Relaxed structures: Pnma BaCu2Se2(100) on I-42d AgAlSe2(110)

2 cells of BaCu2Se2(100) on 2 of AgAlSe2(110), with [010] along [1-10]; the film is strained by +1.2% and +1.1% in the plane and −1.1% along its normal. The learned potential PET-MAD placed the film on the substrate, for up to three pairs of terminations. DFT then relaxed up to 6 Å on each side of the interface, with the rest of the substrate held and the rest of the film rigid, and the same atoms of each slab alone.

The interface (18 Ag, 18 Al, 20 Ba, 40 Cu and 76 Se atoms), relaxed in r2SCAN+rVV10:
172
Lattice="5.186 6.6733 0 -8.5871 6.6733 0 0 0 56" pbc="T T F"
Se 0.319 2.667 7.072
Se -1.382 9.34 7.072
Se -4.285 5.794 7.744
Se 2.602 5.794 7.744
Ag -0.283 0.434 8.182
Al 2.09 3.532 8.221
Ag -1.983 7.108 8.182
Al 0.389 10.205 8.221
Ag -0.524 3.204 9.483
Ag -2.224 9.877 9.483
Se -4.905 9.13 9.609
Se 1.981 9.13 9.609
Al -5.165 6.742 9.729
Al 1.721 6.742 9.729
Se -7.397 5.883 9.954
Se -0.511 5.883 9.954
Se -3.995 5.981 11.699
Se 2.891 5.981 11.699
Ag -4.302 3.347 11.857
Ag 2.584 3.347 11.857
Al -1.714 6.665 11.859
Al 5.172 6.665 11.859
Se 0.114 2.384 11.973
Se -1.586 9.058 11.973
Se -0.722 5.718 13.807
Se -2.422 12.391 13.807
Al -0.85 3.337 13.961
Ag -5.144 6.673 13.961
Ag 1.743 6.673 13.961
Al -2.551 10.01 13.961
Se -3.126 2.624 14.115
Se -4.826 9.297 14.115
Se 0.318 2.624 15.919
Se -1.383 9.297 15.919
Ag 0 0 16.074
Al -4.293 3.337 16.074
Al 2.593 3.337 16.074
Ag -1.7 6.673 16.074
Se -4.165 5.718 16.228
Se 2.722 5.718 16.228
Se -5.015 9.054 18.032
Se 1.871 9.054 18.032
Ag -0.85 3.337 18.186
Al -5.144 6.673 18.186
Al 1.743 6.673 18.186
Ag -2.551 10.01 18.186
Se -7.419 5.961 18.34
Se -0.533 5.961 18.34
Se -3.959 5.922 20.1
Se 2.947 5.892 20.091
Al 0.006 0.011 20.299
Al -1.705 6.668 20.307
Ag 0.837 9.982 20.273
Se 0.16 2.4 20.432
Ag -5.88 9.914 20.428
Se -1.608 9.046 20.493
Ag 1.491 6.772 22.063
Se -2.282 12.379 22.199
Al -0.934 3.34 22.342
Se -0.887 5.747 22.348
Ag -5.007 6.609 22.394
Al -2.48 10.011 22.503
Se -3.204 2.662 22.573
Se -4.725 9.216 22.702
Se 2.733 5.838 24.175
Se 0.278 2.564 24.256
Al 2.48 3.541 24.404
Ag -3.271 12.875 24.539
Al -4.121 3.495 24.621
Se -1.297 9.447 24.581
Se -4.087 5.867 24.744
Ag -1.552 6.699 24.875
Cu -0.721 4.066 25.843
Cu 2.082 7.16 26.003
Cu -1.983 11.006 26.291
Se -2.707 2.807 26.498
Cu -4.915 7.13 26.537
Cu -7.575 7.704 26.521
Se -5.867 9.308 26.67
Se 0.164 6.017 26.872
Cu -4.406 4.62 27.143
Se -3.644 12.48 27.172
Cu 2.516 5.133 27.547
Cu -1.456 7.639 27.597
Se -0.844 9.862 28.304
Se -3.425 6.522 28.417
Ba -3.897 9.649 29.179
Ba -6.556 6.297 29.337
Ba 1.612 7.963 29.327
Ba -1.024 4.55 29.411
Se 2.211 4.856 30.043
Se -0.429 1.533 30.183
Cu -3.365 6.524 30.905
Cu -0.762 9.852 30.851
Cu 1.527 2.71 31.027
Cu 4.096 6.041 31.073
Se -3.61 4.026 31.439
Se -1.017 7.362 31.439
Se -5.195 7.918 31.813
Se -2.602 11.255 31.813
Cu -1.741 2.571 32.161
Cu 0.852 5.908 32.161
Cu -5.443 5.454 32.354
Cu -2.85 8.791 32.354
Se 0.206 3.72 33.108
Se 2.799 7.057 33.108
Ba -7.827 7.303 33.879
Ba -5.234 10.639 33.879
Ba -2.238 5.636 34.076
Ba 0.355 8.972 34.076
Se -5.386 5.39 34.846
Se -2.793 8.727 34.846
Cu 0.147 3.782 35.601
Cu 2.74 7.119 35.601
Cu -4.739 7.577 35.794
Cu -2.146 10.913 35.794
Se -2.198 2.911 36.14
Se 0.395 6.247 36.14
Se -6.606 9.033 36.519
Se -4.013 12.369 36.519
Cu -4.06 4.371 36.87
Cu -1.467 7.708 36.87
Cu -0.37 1.486 37.06
Cu 2.223 4.823 37.06
Se -3.416 6.56 37.81
Se -0.823 9.896 37.81
Ba -6.566 6.315 38.579
Ba -3.973 9.652 38.579
Ba -0.977 4.642 38.785
Ba 1.615 7.979 38.785
Se -0.42 1.551 39.554
Se 2.173 4.888 39.554
Cu -3.365 6.493 40.303
Cu -0.772 9.83 40.303
Cu 1.527 2.698 40.493
Cu 4.12 6.035 40.493
Se -3.61 4.026 40.847
Se -1.017 7.362 40.847
Se -5.195 7.918 41.221
Se -2.602 11.255 41.221
Cu -1.741 2.571 41.569
Cu 0.852 5.908 41.569
Cu -5.443 5.454 41.762
Cu -2.85 8.791 41.762
Se 0.206 3.72 42.516
Se 2.799 7.057 42.516
Ba -7.827 7.303 43.287
Ba -5.234 10.639 43.287
Ba -2.238 5.636 43.483
Ba 0.355 8.972 43.483
Se -5.373 5.396 44.277
Se -2.78 8.732 44.277
Cu 0.128 3.802 44.968
Cu 2.721 7.138 44.968
Cu -4.641 7.501 45.272
Cu -2.048 10.837 45.272
Se -2.223 2.946 45.538
Se 0.37 6.283 45.538
Se -6.608 9.03 45.831
Se -4.015 12.367 45.831
Cu -4.078 4.393 46.395
Cu -1.485 7.729 46.395
Cu -0.42 1.548 46.525
Cu 2.173 4.885 46.525
Se -3.426 6.562 47.389
Se -0.833 9.899 47.389
Ba -6.678 6.408 47.811
Ba -4.085 9.744 47.811
Ba -0.794 4.51 48.146
Ba 1.799 7.846 48.146
Se -0.414 1.538 48.948
Se 2.179 4.875 48.948

The strained slab of Pnma BaCu2Se2(100) alone (20 Ba, 40 Cu and 40 Se atoms), relaxed in r2SCAN+rVV10:
100
Lattice="5.186 6.6733 0 -8.5871 6.6733 0 0 0 35.84" pbc="T T F"
Cu 0.107 3.801 6.731
Cu 2.701 7.138 6.732
Se -2.097 2.838 6.835
Se 0.497 6.174 6.835
Cu -4.808 7.615 7.084
Cu -2.212 10.954 7.083
Se -6.593 9.004 7.285
Se -4 12.341 7.285
Cu -0.318 1.453 7.833
Cu -3.826 4.182 7.784
Cu 2.274 4.79 7.834
Cu -1.232 7.517 7.784
Se -3.313 6.459 8.381
Se -0.72 9.795 8.381
Ba -6.588 6.325 9.388
Ba -3.995 9.662 9.387
Ba -0.898 4.581 9.575
Ba 1.695 7.918 9.576
Se -0.383 1.502 10.37
Se 2.211 4.838 10.371
Cu -3.357 6.505 11.016
Cu -0.765 9.841 11.015
Cu 1.542 2.683 11.272
Cu 4.135 6.02 11.272
Se -3.604 4.014 11.595
Se -1.011 7.351 11.595
Se -5.188 7.906 11.969
Se -2.595 11.243 11.969
Cu -1.734 2.56 12.317
Cu 0.859 5.897 12.317
Cu -5.436 5.443 12.509
Cu -2.843 8.779 12.509
Se 0.212 3.709 13.263
Se 2.805 7.046 13.263
Ba -7.821 7.291 14.035
Ba -5.228 10.628 14.035
Ba -2.231 5.624 14.231
Ba 0.362 8.961 14.231
Se -5.38 5.379 15.002
Se -2.787 8.715 15.002
Cu 0.153 3.771 15.756
Cu 2.746 7.107 15.756
Cu -4.733 7.565 15.95
Cu -2.14 10.902 15.95
Se -2.192 2.899 16.296
Se 0.401 6.236 16.296
Se -6.6 9.021 16.674
Se -4.007 12.358 16.674
Cu -4.053 4.36 17.025
Cu -1.46 7.697 17.025
Cu -0.364 1.475 17.215
Cu 2.229 4.811 17.215
Se -3.41 6.548 17.965
Se -0.817 9.885 17.965
Ba -6.56 6.304 18.734
Ba -3.967 9.64 18.734
Ba -0.971 4.63 18.941
Ba 1.622 7.967 18.941
Se -0.414 1.54 19.709
Se 2.179 4.876 19.709
Cu -3.358 6.482 20.458
Cu -0.765 9.818 20.458
Cu 1.533 2.687 20.648
Cu 4.126 6.023 20.648
Se -3.604 4.014 21.003
Se -1.011 7.351 21.003
Se -5.188 7.906 21.377
Se -2.595 11.243 21.377
Cu -1.734 2.56 21.724
Cu 0.859 5.897 21.724
Cu -5.436 5.443 21.917
Cu -2.843 8.779 21.917
Se 0.212 3.709 22.671
Se 2.805 7.046 22.671
Ba -7.821 7.291 23.442
Ba -5.228 10.628 23.442
Ba -2.231 5.624 23.639
Ba 0.362 8.961 23.639
Se -5.367 5.384 24.433
Se -2.774 8.721 24.433
Cu 0.134 3.79 25.123
Cu 2.727 7.127 25.123
Cu -4.635 7.489 25.427
Cu -2.042 10.826 25.427
Se -2.217 2.935 25.693
Se 0.376 6.272 25.693
Se -6.602 9.018 25.987
Se -4.009 12.355 25.987
Cu -4.072 4.381 26.55
Cu -1.479 7.718 26.55
Cu -0.414 1.537 26.68
Cu 2.179 4.874 26.68
Se -3.42 6.551 27.544
Se -0.827 9.888 27.544
Ba -6.671 6.396 27.967
Ba -4.078 9.733 27.967
Ba -0.788 4.498 28.302
Ba 1.805 7.835 28.302
Se -0.408 1.527 29.103
Se 2.185 4.864 29.103

The interface (18 Ag, 18 Al, 20 Ba, 40 Cu and 76 Se atoms), relaxed in r2SCAN+rVV10:
172
Lattice="5.186 6.6733 0 -8.5871 6.6733 0 0 0 56" pbc="T T F"
Se 0.319 2.667 7.168
Se -1.382 9.34 7.168
Se -4.285 5.794 7.84
Se 2.602 5.794 7.84
Ag -0.283 0.434 8.278
Al 2.09 3.532 8.317
Ag -1.983 7.108 8.278
Al 0.389 10.205 8.317
Ag -0.524 3.204 9.579
Ag -2.224 9.877 9.579
Se -4.905 9.13 9.705
Se 1.981 9.13 9.705
Al -5.165 6.742 9.825
Al 1.721 6.742 9.825
Se -7.397 5.883 10.05
Se -0.511 5.883 10.05
Se -3.995 5.981 11.795
Se 2.891 5.981 11.795
Ag -4.302 3.347 11.953
Ag 2.584 3.347 11.953
Al -1.714 6.665 11.955
Al 5.172 6.665 11.955
Se 0.114 2.384 12.069
Se -1.586 9.058 12.069
Se -0.722 5.718 13.903
Se -2.422 12.391 13.903
Al -0.85 3.337 14.057
Ag -5.144 6.673 14.057
Ag 1.743 6.673 14.057
Al -2.551 10.01 14.057
Se -3.126 2.624 14.211
Se -4.826 9.297 14.211
Se 0.318 2.624 16.016
Se -1.383 9.297 16.016
Ag 0 0 16.17
Al -4.293 3.337 16.17
Al 2.593 3.337 16.17
Ag -1.7 6.673 16.17
Se -4.165 5.718 16.324
Se 2.722 5.718 16.324
Se -5.015 9.054 18.128
Se 1.871 9.054 18.128
Ag -0.85 3.337 18.282
Al -5.144 6.673 18.282
Al 1.743 6.673 18.282
Ag -2.551 10.01 18.282
Se -7.419 5.961 18.437
Se -0.533 5.961 18.437
Ag 2.365 3.44 20.213
Se -3.895 5.916 20.209
Se 2.839 6.027 20.302
Al -1.632 6.679 20.419
Al 5.153 6.669 20.39
Ag -4.14 3.28 20.523
Se -1.466 9.058 20.494
Se -0.009 2.388 20.613
Se -4.866 9.186 22.339
Al -2.628 10.043 22.342
Se -2.408 12.408 22.29
Se -0.7 5.732 22.447
Ag -4.942 6.468 22.518
Al -0.882 3.334 22.642
Se -3.148 2.524 22.858
Ag 1.878 6.459 22.869
Al 2.595 3.92 23.811
Ag -2.429 6.53 24.356
Se -1.797 9.149 24.369
Se 0.618 2.779 24.495
Al 0.519 9.877 24.632
Se -5.022 5.552 24.941
Se 3.451 5.78 24.851
Ag -7.567 6.712 25.02
Se -1.727 5.236 26.564
Se 0.866 8.583 26.563
Ba -1.277 2.244 27.218
Ba 1.285 5.516 27.243
Ba -4.103 7.173 27.529
Ba -1.632 10.561 27.464
Se -7.403 6.995 27.971
Se -4.785 10.3 28.121
Cu -1.757 5.345 28.98
Cu 4.473 5.816 29.031
Cu 0.796 8.775 29.034
Cu 1.869 2.435 29.054
Se -4.22 4.56 29.541
Se -1.584 7.899 29.527
Se 2.588 7.261 29.846
Se 0.006 3.891 29.9
Cu -3.543 9.376 30.135
Cu -6.135 6.025 30.193
Cu -2.374 3.12 30.412
Cu 0.208 6.449 30.416
Se -5.416 8.134 31.136
Se -2.821 11.491 31.137
Ba 0.011 1.24 31.926
Ba 2.613 4.578 31.896
Ba -2.978 6.25 32.123
Ba -0.385 9.587 32.123
Se -2.423 3.159 32.894
Se 0.17 6.495 32.894
Cu -5.363 8.104 33.648
Cu -2.77 11.44 33.648
Cu -0.477 4.309 33.842
Cu 2.116 7.646 33.842
Se -5.611 5.638 34.188
Se -3.018 8.975 34.188
Se 1.39 2.853 34.566
Se 3.983 6.189 34.566
Cu -3.75 4.178 34.917
Cu -1.157 7.514 34.917
Cu -7.439 7.063 35.107
Cu -4.846 10.399 35.107
Se -1.8 5.326 35.857
Se 0.793 8.663 35.857
Ba -1.243 2.234 36.627
Ba 1.35 5.57 36.627
Ba -4.239 7.244 36.833
Ba -1.646 10.58 36.833
Se -7.389 6.998 37.601
Se -4.796 10.335 37.601
Cu -1.851 5.393 38.351
Cu 0.742 8.729 38.351
Cu 1.844 2.514 38.54
Cu 4.437 5.851 38.54
Se -4.199 4.523 38.895
Se -1.606 7.86 38.895
Se -0.021 3.968 39.269
Se 2.572 7.304 39.269
Cu -6.069 5.978 39.617
Cu -3.476 9.314 39.617
Cu -2.367 3.095 39.809
Cu 0.227 6.431 39.809
Se -5.422 8.165 40.563
Se -2.829 11.502 40.563
Ba 0.018 1.246 41.335
Ba 2.611 4.583 41.335
Ba -2.978 6.25 41.531
Ba -0.385 9.587 41.531
Se -2.423 3.159 42.302
Se 0.17 6.495 42.302
Cu -5.363 8.104 43.056
Cu -2.77 11.44 43.056
Cu -0.477 4.309 43.25
Cu 2.116 7.646 43.25
Se -5.611 5.638 43.596
Se -3.018 8.975 43.596
Se 1.39 2.853 43.974
Se 3.983 6.189 43.974
Cu -3.75 4.178 44.325
Cu -1.157 7.514 44.325
Cu -7.453 7.049 44.522
Cu -4.86 10.386 44.522
Se -1.817 5.353 45.209
Se 0.776 8.69 45.209
Ba -1.31 2.284 45.967
Ba 1.283 5.621 45.967
Ba -4.213 7.223 46.153
Ba -1.62 10.559 46.153
Se -7.474 7.075 47.186
Se -4.881 10.411 47.186
Cu -1.902 5.42 47.717
Cu 0.691 8.757 47.717
Cu 1.614 2.692 47.794
Cu 4.207 6.029 47.794
Se -4.211 4.542 48.313
Se -1.618 7.879 48.313
Cu -5.994 5.925 48.481
Cu -3.401 9.262 48.481
Se -0.111 4.03 48.735
Se 2.482 7.366 48.735
Cu -2.324 3.073 48.836
Cu 0.269 6.41 48.836

The strained slab of Pnma BaCu2Se2(100) alone (20 Ba, 40 Cu and 40 Se atoms), relaxed in r2SCAN+rVV10:
100
Lattice="5.186 6.6733 0 -8.5871 6.6733 0 0 0 35.84" pbc="T T F"
Se -1.783 5.347 6.751
Se 0.808 8.681 6.752
Ba -1.4 2.371 7.543
Ba 1.198 5.704 7.54
Ba -4.109 7.149 7.873
Ba -1.515 10.487 7.874
Se -7.377 7.013 8.26
Se -4.783 10.35 8.258
Cu 1.87 2.504 9.25
Cu -1.749 5.333 9.172
Cu 0.834 8.656 9.172
Cu 4.464 5.839 9.252
Se -4.204 4.548 9.841
Se -1.612 7.886 9.843
Se 0.026 3.937 10.161
Se 2.62 7.273 10.161
Cu -6.174 6.079 10.389
Cu -3.586 9.419 10.386
Cu -2.37 3.122 10.69
Cu 0.224 6.457 10.688
Se -5.407 8.159 11.399
Se -2.814 11.496 11.399
Ba 0.031 1.256 12.188
Ba 2.624 4.592 12.189
Ba -2.969 6.26 12.395
Ba -0.376 9.597 12.395
Se -2.413 3.169 13.166
Se 0.18 6.505 13.166
Cu -5.353 8.114 13.921
Cu -2.76 11.45 13.921
Cu -0.467 4.319 14.114
Cu 2.126 7.656 14.114
Se -5.601 5.648 14.46
Se -3.008 8.985 14.46
Se 1.4 2.863 14.839
Se 3.993 6.2 14.839
Cu -3.74 4.188 15.189
Cu -1.147 7.524 15.189
Cu -7.43 7.073 15.379
Cu -4.837 10.409 15.379
Se -1.79 5.336 16.129
Se 0.802 8.673 16.129
Ba -1.233 2.244 16.899
Ba 1.359 5.58 16.899
Ba -4.229 7.254 17.105
Ba -1.636 10.59 17.105
Se -7.38 7.008 17.873
Se -4.787 10.345 17.873
Cu -1.842 5.403 18.623
Cu 0.751 8.739 18.623
Cu 1.854 2.524 18.813
Cu 4.447 5.861 18.813
Se -4.189 4.533 19.167
Se -1.596 7.87 19.167
Se -0.012 3.978 19.541
Se 2.581 7.314 19.541
Cu -6.059 5.987 19.889
Cu -3.466 9.324 19.889
Cu -2.357 3.105 20.081
Cu 0.236 6.442 20.081
Se -5.412 8.175 20.835
Se -2.819 11.512 20.835
Ba 0.028 1.256 21.607
Ba 2.621 4.593 21.607
Ba -2.969 6.26 21.803
Ba -0.376 9.597 21.803
Se -2.413 3.169 22.574
Se 0.18 6.505 22.574
Cu -5.353 8.114 23.328
Cu -2.76 11.45 23.328
Cu -0.467 4.319 23.522
Cu 2.126 7.656 23.522
Se -5.601 5.648 23.868
Se -3.008 8.985 23.868
Se 1.4 2.863 24.247
Se 3.993 6.2 24.247
Cu -3.74 4.188 24.597
Cu -1.147 7.524 24.597
Cu -7.443 7.059 24.794
Cu -4.85 10.396 24.794
Se -1.807 5.363 25.481
Se 0.786 8.7 25.481
Ba -1.3 2.294 26.239
Ba 1.293 5.631 26.239
Ba -4.204 7.233 26.425
Ba -1.611 10.569 26.425
Se -7.464 7.085 27.458
Se -4.871 10.421 27.458
Cu -1.892 5.43 27.989
Cu 0.701 8.767 27.989
Cu 1.624 2.702 28.066
Cu 4.217 6.039 28.066
Se -4.202 4.552 28.585
Se -1.609 7.889 28.585
Cu -5.985 5.935 28.753
Cu -3.392 9.272 28.753
Se -0.101 4.04 29.007
Se 2.492 7.376 29.007
Cu -2.314 3.083 29.108
Cu 0.279 6.42 29.108

The interface (18 Ag, 18 Al, 20 Ba, 40 Cu and 76 Se atoms), relaxed in r2SCAN+rVV10:
172
Lattice="5.186 6.6733 0 -8.5871 6.6733 0 0 0 56" pbc="T T F"
Se 0.319 2.667 6.992
Se -1.382 9.34 6.992
Se -4.285 5.794 7.664
Se 2.602 5.794 7.664
Ag -0.283 0.434 8.102
Al 2.09 3.532 8.141
Ag -1.983 7.108 8.102
Al 0.389 10.205 8.141
Ag -0.524 3.204 9.403
Ag -2.224 9.877 9.403
Se -4.905 9.13 9.53
Se 1.981 9.13 9.53
Al -5.165 6.742 9.65
Al 1.721 6.742 9.65
Se -7.397 5.883 9.874
Se -0.511 5.883 9.874
Se -3.995 5.981 11.619
Se 2.891 5.981 11.619
Ag -4.302 3.347 11.777
Ag 2.584 3.347 11.777
Al -1.714 6.665 11.78
Al 5.172 6.665 11.78
Se 0.114 2.384 11.894
Se -1.586 9.058 11.894
Se -0.722 5.718 13.727
Se -2.422 12.391 13.727
Al -0.85 3.337 13.881
Ag -5.144 6.673 13.881
Ag 1.743 6.673 13.881
Al -2.551 10.01 13.881
Se -3.126 2.624 14.035
Se -4.826 9.297 14.035
Se 0.318 2.624 15.84
Se -1.383 9.297 15.84
Ag 0 0 15.994
Al -4.293 3.337 15.994
Al 2.593 3.337 15.994
Ag -1.7 6.673 15.994
Se -4.165 5.718 16.148
Se 2.722 5.718 16.148
Se -5.015 9.054 17.953
Se 1.871 9.054 17.953
Ag -0.85 3.337 18.107
Al -5.144 6.673 18.107
Al 1.743 6.673 18.107
Ag -2.551 10.01 18.107
Se -7.419 5.961 18.261
Se -0.533 5.961 18.261
Se -3.858 5.826 19.944
Se 2.821 6.005 20.141
Al 5.09 6.735 20.147
Ag 2.562 3.314 20.196
Al -1.626 6.669 20.268
Se -1.513 9.063 20.272
Se 0.072 2.439 20.428
Ag 1.052 9.852 20.419
Ag -5.384 7.038 21.619
Se -2.48 12.498 22.084
Al -2.538 10.111 22.155
Se -0.629 5.745 22.304
Al -0.854 3.35 22.465
Se -4.824 9.427 22.522
Se -3.06 2.465 22.72
Ag 1.948 6.455 22.843
Se -4.404 5.938 23.836
Al 2.316 3.974 23.911
Ag -0.396 0.344 23.992
Se -1.374 9.201 23.956
Al -4.486 3.681 24.308
Se 0.328 2.847 24.519
Ag -1.95 6.488 24.598
Se 3.004 5.699 25.289
Se -4.402 3.516 26.702
Ba -5.163 6.754 26.728
Ba -2.625 10.181 26.692
Cu -2.408 4.729 27.195
Se -2.012 7.047 27.162
Cu 0.128 7.996 27.306
Cu 3.27 5.511 27.845
Cu 0.767 2.157 28.057
Se -8.148 6.41 28.146
Se -5.541 9.711 28.149
Se -1.027 3.551 28.694
Se 1.574 6.886 28.781
Cu -1.381 1.154 29.186
Cu 1.206 4.48 29.191
Cu -3.814 8.395 29.276
Cu -6.504 5.134 29.389
Se -1.83 9.562 29.939
Se -4.454 6.181 29.956
Ba -1.216 6.366 30.512
Ba -3.791 3.026 30.561
Ba -4.325 11.447 30.995
Ba -6.884 8.116 31.055
Se -1.411 1.173 31.72
Se 1.168 4.513 31.722
Cu -4.467 6.218 32.419
Cu -1.875 9.554 32.419
Cu -0.764 3.343 32.612
Cu 1.829 6.679 32.612
Se -6.795 5.369 32.958
Se -4.202 8.706 32.958
Se -2.636 4.792 33.337
Se -0.043 8.129 33.337
Cu -0.083 0.139 33.688
Cu 2.51 3.475 33.688
Cu -4.963 3.949 33.878
Cu -2.37 7.286 33.878
Se 0.548 2.311 34.628
Se 3.141 5.648 34.628
Ba -2.586 2.087 35.397
Ba 0.007 5.424 35.397
Ba -5.578 7.095 35.603
Ba -2.985 10.432 35.603
Se -5.039 3.981 36.372
Se -2.446 7.318 36.372
Cu 0.625 2.278 37.121
Cu 3.218 5.615 37.121
Cu -3.076 5.149 37.311
Cu -0.483 8.485 37.311
Se -8.224 6.462 37.665
Se -5.631 9.799 37.665
Se -1.207 3.7 38.039
Se 1.386 7.036 38.039
Cu -6.354 5.009 38.387
Cu -3.761 8.346 38.387
Cu -1.474 1.212 38.58
Cu 1.119 4.548 38.58
Se -4.393 6.176 39.334
Se -1.8 9.513 39.334
Ba -3.854 3.066 40.105
Ba -1.261 6.402 40.105
Ba -6.853 8.071 40.301
Ba -4.259 11.408 40.301
Se -1.398 1.173 41.072
Se 1.195 4.509 41.072
Cu -4.467 6.218 41.827
Cu -1.875 9.554 41.827
Cu -0.764 3.343 42.02
Cu 1.829 6.679 42.02
Se -6.795 5.369 42.366
Se -4.202 8.706 42.366
Se -2.636 4.792 42.745
Se -0.043 8.129 42.745
Cu -0.083 0.139 43.096
Cu 2.51 3.475 43.096
Cu -4.963 3.949 43.285
Cu -2.37 7.286 43.285
Se 0.548 2.311 44.035
Se 3.141 5.648 44.035
Ba -2.59 2.081 44.673
Ba 0.003 5.418 44.673
Ba -5.606 7.116 45.121
Ba -3.013 10.452 45.121
Se -4.99 3.953 45.736
Se -2.397 7.289 45.736
Cu 0.652 2.251 46.53
Cu 3.245 5.588 46.53
Cu -3.245 5.274 46.755
Cu -0.652 8.611 46.755
Se -8.292 6.524 47.106
Se -5.699 9.861 47.106
Cu -1.537 1.278 47.62
Se -1.248 3.721 47.561
Cu 1.056 4.615 47.62
Se 1.345 7.058 47.561
Cu -6.696 5.278 48.318
Cu -4.103 8.614 48.318
Se -4.571 6.304 48.785
Se -1.978 9.64 48.785
Ba -4.094 3.256 49.046
Ba -1.501 6.593 49.046

The strained slab of Pnma BaCu2Se2(100) alone (20 Ba, 40 Cu and 40 Se atoms), relaxed in r2SCAN+rVV10:
100
Lattice="5.186 6.6733 0 -8.5871 6.6733 0 0 0 35.84" pbc="T T F"
Se -4.587 3.628 6.844
Ba -5.075 6.682 6.822
Ba -2.481 10.021 6.822
Se -1.996 6.967 6.857
Cu -2.514 4.692 7.249
Cu 0.08 8.031 7.25
Cu 0.797 2.119 8.137
Cu 3.39 5.457 8.137
Se -8.117 6.371 8.13
Se -5.523 9.707 8.129
Se -1.018 3.526 8.656
Se 1.575 6.863 8.656
Cu -1.391 1.141 9.22
Cu 1.203 4.476 9.219
Cu -6.474 5.094 9.376
Cu -3.877 8.428 9.37
Se -4.462 6.205 9.995
Se -1.867 9.543 9.995
Ba -3.811 3.021 10.455
Ba -1.218 6.358 10.45
Ba -6.909 8.105 11.102
Ba -4.317 11.441 11.101
Se -1.444 1.177 11.731
Se 1.149 4.514 11.73
Cu -4.486 6.214 12.441
Cu -1.893 9.55 12.441
Cu -0.782 3.338 12.634
Cu 1.811 6.675 12.634
Se -6.813 5.365 12.98
Se -4.22 8.701 12.98
Se -2.654 4.788 13.359
Se -0.061 8.125 13.359
Cu -0.102 0.134 13.71
Cu 2.492 3.471 13.71
Cu -4.981 3.945 13.899
Cu -2.388 7.281 13.899
Se 0.53 2.307 14.649
Se 3.123 5.644 14.649
Ba -2.604 2.083 15.419
Ba -0.011 5.42 15.419
Ba -5.596 7.091 15.625
Ba -3.003 10.428 15.625
Se -5.057 3.977 16.394
Se -2.464 7.314 16.394
Cu 0.607 2.274 17.143
Cu 3.2 5.611 17.143
Cu -3.095 5.144 17.333
Cu -0.501 8.481 17.333
Se -8.243 6.458 17.687
Se -5.65 9.794 17.687
Se -1.225 3.695 18.061
Se 1.368 7.032 18.061
Cu -6.372 5.005 18.409
Cu -3.779 8.342 18.409
Cu -1.492 1.207 18.602
Cu 1.101 4.544 18.602
Se -4.411 6.172 19.355
Se -1.818 9.508 19.355
Ba -3.872 3.062 20.127
Ba -1.279 6.398 20.127
Ba -6.871 8.067 20.323
Ba -4.278 11.403 20.323
Se -1.416 1.168 21.094
Se 1.177 4.505 21.094
Cu -4.486 6.214 21.849
Cu -1.893 9.55 21.849
Cu -0.782 3.338 22.042
Cu 1.811 6.675 22.042
Se -6.813 5.365 22.388
Se -4.22 8.701 22.388
Se -2.654 4.788 22.767
Se -0.061 8.125 22.767
Cu -0.102 0.134 23.117
Cu 2.492 3.471 23.117
Cu -4.981 3.945 23.307
Cu -2.388 7.281 23.307
Se 0.53 2.307 24.057
Se 3.123 5.644 24.057
Ba -2.608 2.077 24.695
Ba -0.015 5.413 24.695
Ba -5.624 7.112 25.142
Ba -3.031 10.448 25.142
Se -5.008 3.948 25.758
Se -2.415 7.285 25.758
Cu 0.634 2.247 26.552
Cu 3.227 5.584 26.552
Cu -3.263 5.27 26.777
Cu -0.67 8.607 26.777
Se -8.31 6.52 27.128
Se -5.717 9.856 27.128
Cu -1.555 1.274 27.642
Se -1.266 3.717 27.583
Cu 1.038 4.61 27.642
Se 1.327 7.053 27.583
Cu -6.714 5.274 28.34
Cu -4.121 8.61 28.34
Se -4.589 6.299 28.807
Se -1.996 9.636 28.807
Ba -4.112 3.252 29.067
Ba -1.519 6.588 29.067
